Relaxed surfaces of AgAlTeSe (I212121)

Miller indices refer to the conventional cell with roughly a = 6.1 Å, b = 6.1 Å, c = 11.3 Å. A slab's termination, or an adsorbate's site, needn't be the most stable one. Unless it was free, the lattice is the bulk crystal's, which may come from another functional.

A (011) slab (6 Ag, 6 Al, 6 Se and 6 Te atoms), relaxed in r2SCAN+rVV10 with the first 10 atoms held:
24
Lattice="6.0749 0 0 -3.0374 6.5018 0 0 0 29.9119" pbc="T T F"
Ag 0 5.329 11.71
Se 1.519 3.343 12.701
Al 0 1.547 13.212
Te -1.623 5.958 13.852
Al 3.037 3.868 14.492
Se 4.556 2.072 15.003
Ag 3.037 0.086 15.994
Te 1.623 4.441 16.602
Ag 0 2.293 17.211
Se 1.519 0.307 18.202
Se 1.45 6.2 7.388
Te 1.45 2.249 8.006
Al 0.36 4.512 8.515
Al 0.017 0.305 9.006
Se -1.656 4.874 9.671
Ag 2.705 2.851 10.361
Te 4.674 0.981 11.102
Al 3.052 5.016 18.695
Te 4.416 2.876 19.347
Al 2.925 0.833 20.113
Se 1.383 5.414 20.394
Ag 0.436 2.946 21.087
Ag 0.066 0.119 21.722
Te 2.173 1.428 22.518

A (102) slab (10 Ag, 10 Al, 10 Se and 10 Te atoms), relaxed in r2SCAN+rVV10 with the first 8 atoms held:
40
Lattice="6.2827 0 0 0 16.6505 0 0 0 22.9456" pbc="T T F"
Te 3.141 0.762 11.402
Ag 1.571 3.031 11.354
Al 1.571 11.312 11.401
Se 3.397 5.001 11.473
Te 3.141 9.239 11.544
Se 2.886 13.326 11.473
Al 1.571 15.34 11.544
Ag 1.571 6.971 11.592
Te 3.365 12.827 6.688
Se 2.935 8.925 7.107
Se 3.499 0.67 7.262
Te 3.217 4.887 7.328
Al 2.16 11.026 7.912
Ag 2.304 15.077 7.872
Al 2.015 7.002 8.068
Ag 2.008 2.511 8.228
Al 4.696 0.728 9.226
Ag 4.589 9.426 9.2
Ag 4.293 13.277 9.215
Se 6.014 2.788 9.421
Te 6.141 7.014 9.397
Se 0.312 11.234 9.354
Te 0.006 15.283 9.438
Al 4.721 4.772 9.454
Te 6.141 2.988 13.549
Al 4.721 5.23 13.492
Se 6.014 7.214 13.525
Te 0.006 11.368 13.508
Se 0.312 15.418 13.591
Ag 4.589 0.576 13.745
Al 4.696 9.273 13.719
Ag 4.293 13.375 13.731
Ag 2.008 7.491 14.718
Al 2.015 2.999 14.878
Al 2.16 15.626 15.033
Ag 2.304 11.574 15.073
Te 3.217 5.114 15.618
Se 3.499 9.331 15.684
Se 2.935 1.077 15.838
Te 3.365 13.825 16.257

A (110) slab (6 Ag, 6 Al, 6 Se and 6 Te atoms), relaxed in r2SCAN+rVV10 with the first 8 atoms held:
24
Lattice="7.1764 0 0 -1.8549 6.9325 0 0 0 25.5705" pbc="T T F"
Al 1.918 0.322 11.642
Ag 4.527 3.828 11.642
Te -0.017 4.652 11.567
Te 4.411 1.072 11.717
Se 0.799 1.041 13.648
Al 5.706 0.261 13.825
Ag 1.242 3.687 13.825
Se 3.684 4.799 14.003
Te 4.423 1.14 6.632
Te -0.101 4.337 7.283
Ag 2.354 0.032 7.981
Al 4.832 3.22 7.978
Ag 5.293 0.502 9.135
Se 3.397 4.549 9.33
Al 1.157 3.633 9.445
Se 0.833 1.25 9.716
Te 4.52 1.311 15.884
Al 4.729 3.916 15.993
Te 0.01 4.814 16.087
Ag 1.757 0.775 16.192
Ag 6.336 0.219 17.601
Al 1.571 3.417 17.596
Se 3.63 4.536 18.006
Se 1.167 1.436 18.667

A (101) slab (6 Ag, 6 Al, 6 Se and 6 Te atoms), relaxed in r2SCAN+rVV10 with the first 10 atoms held:
24
Lattice="6.2827 0 0 3.1414 6.4523 0 0 0 29.7941" pbc="T T F"
Te 3.141 4.607 11.875
Ag 4.712 0.318 12.56
Se 6.539 2.145 13.306
Ag 4.712 3.972 14.053
Te 6.283 6.135 14.738
Al 1.571 1.691 15.27
Se 2.886 3.575 15.986
Al 7.853 5.459 16.702
Te 6.283 1.015 17.234
Ag 4.712 3.178 17.919
Se 3.718 5.94 7.773
Ag 8.159 4.371 8.243
Ag 5 0.623 9.224
Te 6.132 3.191 9.388
Al 4.64 5.336 9.836
Se 2.844 0.718 10.668
Al 1.534 2.636 11.326
Se 6.559 5.001 18.667
Ag 1.516 0.267 19.432
Te 3.043 2.53 20.047
Al 7.838 4.648 20.691
Al 5.186 2.09 21.358
Se 9.27 6.398 21.482
Te 6.258 3.991 22.619
